Relaxed surfaces of W3SiCo2C (Fd-3m)

Miller indices refer to the conventional cell with roughly a = 10.9 Å. A slab's termination, or an adsorbate's site, needn't be the most stable one. Unless it was free, the lattice is the bulk crystal's, which may come from another functional.

A (111) slab (8 C, 16 Co, 8 Si and 24 W atoms, net moment 23.2 μB), relaxed in r2SCAN with the first 21 atoms held:
56
Lattice="7.7947 0 0 -3.8974 6.7504 0 0 0 26.0541" pbc="T T F"
W 4.314 0.241 11.41
W 7.378 0.241 11.41
W 5.846 2.894 11.41
C 0 2.25 11.865
C 3.897 2.25 11.865
Si -1.949 5.625 11.865
C 1.949 5.625 11.865
W 1.949 1.607 12.32
W 0.417 4.259 12.32
W 3.48 4.259 12.32
Co -1.949 4.163 13.734
Co -3.215 6.357 13.734
Co -0.682 6.357 13.734
W -0.417 2.009 13.911
W 4.314 2.009 13.911
W 1.949 6.107 13.911
Co 1.949 3.375 14.291
Si 1.949 1.125 15.047
C 5.846 1.125 15.047
Si 0 4.5 15.047
Si 3.897 4.5 15.047
Co -0.598 1.905 7.42
Co 4.496 1.905 7.42
Co 1.949 6.316 7.42
W 1.949 1.544 7.658
W 0.362 4.291 7.658
W 3.535 4.291 7.658
Co -1.949 5.625 7.934
C 1.949 3.375 8.574
Si 3.902 0.002 8.704
Si 7.791 0.002 8.704
Si 5.846 3.37 8.704
Co 5.846 1.125 9.41
W 0.446 2.508 9.81
W 3.451 2.508 9.81
W 1.949 5.11 9.81
Co 1.949 0.342 10.022
Co -0.679 4.892 10.022
Co 4.576 4.892 10.022
Co -1.949 5.625 15.828
W 4.342 0.257 16.238
W 7.35 0.257 16.238
W 5.846 2.861 16.238
Co 0.693 2.651 16.335
Co 3.204 2.651 16.335
Co 1.949 4.825 16.335
W 1.949 0.658 17.741
W -0.404 4.734 17.741
W 4.302 4.734 17.741
Si 1.949 3.375 18.269
W -0.55 1.932 18.404
W 4.448 1.932 18.404
W 1.949 6.261 18.404
C -1.949 3.521 18.487
C -3.771 6.678 18.487
C -0.126 6.678 18.487

A (110) slab (12 C, 24 Co, 12 Si and 36 W atoms, net moment 35 μB), relaxed in r2SCAN with the first 28 atoms held:
84
Lattice="7.7947 0 0 0 11.0234 0 0 0 25.1655" pbc="T T F"
Si 0 0 11.267
Si 3.897 0 11.267
W 5.846 1.968 11.267
Co 0.682 2.273 11.267
Co 3.215 2.273 11.267
W 1.949 4.724 11.267
C 0 5.512 11.267
C 3.897 5.512 11.267
W 5.846 6.3 11.267
Co 4.579 8.75 11.267
Co 7.113 8.75 11.267
W 1.949 9.056 11.267
Co 1.949 0.482 12.534
Co 5.846 10.541 12.534
W 4.314 4.134 12.799
W 7.378 4.134 12.799
W 0.417 6.89 12.799
W 3.48 6.89 12.799
Si 1.949 2.756 13.216
C 5.846 2.756 13.216
C 1.949 8.268 13.216
Si 5.846 8.268 13.216
W 4.314 1.378 13.633
W 7.378 1.378 13.633
W 0.417 9.645 13.633
W 3.48 9.645 13.633
Co 1.949 5.029 13.898
Co 5.846 5.994 13.898
C 0 0 7.281
C 3.897 0 7.281
Co 0.684 3.201 7.426
Co 3.213 3.201 7.426
Si 0 5.512 7.411
Si 3.897 5.512 7.411
Co 4.582 7.822 7.426
Co 7.11 7.822 7.426
W 1.949 0.657 7.492
W 5.846 3.712 7.536
W 1.949 7.312 7.536
W 5.846 10.367 7.492
Co 1.949 5.001 8.613
Co 5.846 6.022 8.613
W 4.344 1.385 8.834
W 7.348 1.385 8.834
W 0.447 9.638 8.834
W 3.451 9.638 8.834
Si 1.949 2.738 9.343
C 5.846 2.763 9.32
C 1.949 8.26 9.32
Si 5.846 8.285 9.343
W 4.309 4.131 9.747
W 7.383 4.131 9.747
W 0.411 6.892 9.747
W 3.486 6.892 9.747
Co 1.949 0.471 9.994
Co 5.846 10.552 9.994
Co 0.688 3.231 15.125
Co 3.209 3.231 15.125
Si 0 5.512 15.062
Si 3.897 5.512 15.062
Co 4.585 7.792 15.125
Co 7.107 7.792 15.125
C 0 0 15.165
C 3.897 0 15.165
W 1.949 0.777 15.195
W 5.846 3.518 15.227
W 1.949 7.506 15.227
W 5.846 10.246 15.195
Co 1.949 4.995 16.487
Co 5.846 6.029 16.487
W 4.41 1.415 16.653
W 7.282 1.415 16.653
W 0.513 9.608 16.653
W 3.385 9.608 16.653
Si 1.949 2.706 17.099
Si 5.846 8.317 17.099
W 4.269 4.142 17.275
W 7.423 4.142 17.275
W 0.372 6.881 17.275
W 3.526 6.881 17.275
C 5.846 2.769 17.464
C 1.949 8.255 17.464
Co 1.949 0.499 17.708
Co 5.846 10.524 17.708

A (311) slab (16 C, 32 Co, 16 Si and 48 W atoms, net moment 45.8 μB), relaxed in r2SCAN with the first 42 atoms held:
112
Lattice="7.7947 0 0 -3.8974 12.926 0 0 0 28.0347" pbc="T T F"
Co 1.949 0.94 11.908
W 5.846 3.861 11.88
W 0.417 5.498 12
W 3.48 5.498 12
Co -0.682 8.02 12.199
Co 4.579 8.02 12.199
W 1.949 7.89 12.475
C 0 3.525 12.593
C 3.897 3.525 12.593
Si -1.949 9.988 12.593
C 1.949 9.988 12.593
W 1.949 12.087 12.711
Co -3.215 11.957 12.988
Co -0.682 11.957 12.988
W -0.417 1.552 13.186
W 4.314 1.552 13.186
W 1.949 3.189 13.306
Co 5.846 6.111 13.279
W 0.417 9.778 14.017
W 3.48 9.778 14.017
Co 1.949 5.699 14.151
Si 1.949 0.588 14.255
C 5.846 0.588 14.255
Si 0 7.051 14.255
Si 3.897 7.051 14.255
Co -1.949 8.402 14.359
W -0.417 4.323 14.493
W 4.314 4.323 14.493
Co 1.949 7.991 15.231
W -1.949 10.912 15.204
W 0.417 12.549 15.323
W 3.48 12.549 15.323
Co 0.682 2.145 15.522
Co 3.215 2.145 15.522
W 5.846 2.014 15.799
Si 1.949 4.113 15.917
C 5.846 4.113 15.917
C 0 10.576 15.917
C 3.897 10.576 15.917
W 5.846 6.212 16.035
Co 0.682 6.081 16.311
Co 3.215 6.081 16.311
Co 5.882 4.466 7.603
Si 3.897 5.714 7.629
W 4.185 8.283 7.575
Si 0.017 5.803 7.734
Co 2.024 7.053 7.725
Si 1.922 12.135 7.828
C -1.939 12.161 7.768
W 3.674 3.122 8.024
W 0.241 3.156 8.025
Co -1.959 6.798 8.578
W 1.934 9.686 8.734
W -0.385 11.432 8.708
W 4.264 11.506 8.677
Co 4.571 0.953 8.859
Co 7.123 0.959 8.851
W 1.954 0.83 9.131
C 1.955 2.931 9.134
C -0.067 9.405 9.076
C 4.007 9.476 9.174
Si 5.847 2.914 9.356
W 1.956 5.016 9.368
Co 4.591 4.918 9.735
Co -0.688 4.897 9.767
W 0.405 7.459 9.762
W 3.475 7.459 9.877
W -1.894 9.044 9.991
Co 1.942 12.012 10.114
W 0.464 2.739 10.68
W 3.435 2.741 10.682
Co -1.954 11.565 10.838
Si 0.007 0.013 10.936
Si 3.885 0.015 10.939
Si -1.941 6.485 10.945
C 1.919 6.475 10.904
Co 5.847 1.372 11.065
W 3.468 10.172 11.122
W 0.426 10.19 11.15
W -0.413 8.606 16.534
W 4.299 8.599 16.524
Co 1.95 0.21 16.587
W 1.948 10.25 16.622
W -0.425 3.917 17.376
W 4.331 3.929 17.381
Si -0.023 1.15 17.511
Si 3.927 1.166 17.516
Si 1.931 7.621 17.54
Co 1.946 12.743 17.462
Co 1.946 2.541 17.576
C -1.945 7.595 17.574
W -0.473 11.346 17.824
W 4.34 11.336 17.902
W 1.958 5.001 18.637
Co 5.859 2.108 18.702
W -0.431 6.646 18.668
W 4.358 6.63 18.659
Co 3.211 9.071 18.852
W -1.97 9.209 18.896
Co 0.676 9.152 18.96
W 1.959 0.421 19.193
Si 2.029 11.123 19.182
W 5.856 4.466 19.536
C 0.11 4.762 19.529
C 3.801 4.751 19.528
C -2.12 11.251 19.53
Co 4.574 0.256 19.641
Co 7.133 0.293 19.604
W 0.521 2.688 19.618
W 3.414 2.678 19.634
Co 1.923 7.308 19.803
W -0.317 11.036 20.309

A (100) slab (8 C, 16 Co, 8 Si and 24 W atoms, net moment 20.4 μB), relaxed in r2SCAN:
56
Lattice="7.7947 0 0 0 7.7947 0 0 0 25.7634" pbc="T T F"
W 4.204 2.256 7.712
W 7.488 5.539 7.712
W 5.846 0 8.325
Co 3.164 0.137 8.284
Co 0.733 7.658 8.284
C 5.979 2.08 8.556
C 5.713 5.715 8.556
Si 1.837 1.929 8.798
Si 2.06 5.865 8.798
Co 0.693 3.912 9.206
Co 3.205 3.883 9.206
W 5.846 3.897 9.553
W 7.373 1.555 10.03
W 4.319 6.24 10.03
W 4.338 1.537 10.135
W 7.354 6.258 10.135
W 1.949 0 10.765
Co 1.965 2.624 11.058
Co 1.933 5.17 11.058
C 7.776 0.036 11.488
Si 0.004 3.883 11.493
Si 3.893 3.912 11.493
C 3.916 7.758 11.488
Co 5.844 2.626 11.99
Co 5.848 5.168 11.99
W 5.846 0 12.299
W 0.412 1.538 12.877
W 3.486 1.537 12.887
W 0.411 6.258 12.887
W 3.485 6.257 12.877
W 1.949 3.897 13.465
Co 4.575 3.899 13.773
Co 7.117 3.895 13.773
Si 5.832 1.945 14.271
C 1.985 1.968 14.275
C 1.912 5.827 14.275
Si 5.86 5.85 14.271
Co 7.119 0.016 14.705
Co 4.573 7.779 14.705
W 1.949 0 14.999
W 0.412 2.39 15.629
W 3.486 5.405 15.629
W 3.504 2.37 15.734
W 0.394 5.425 15.734
W 5.846 3.897 16.21
Co 5.861 1.256 16.557
Co 5.831 6.539 16.557
Si 3.878 0.111 16.966
Si 0.019 7.683 16.966
C 4.029 3.764 17.207
C 7.663 4.031 17.207
W 1.949 3.897 17.438
Co 1.812 1.216 17.48
Co 2.085 6.579 17.48
W 7.488 2.255 18.052
W 4.204 5.54 18.052
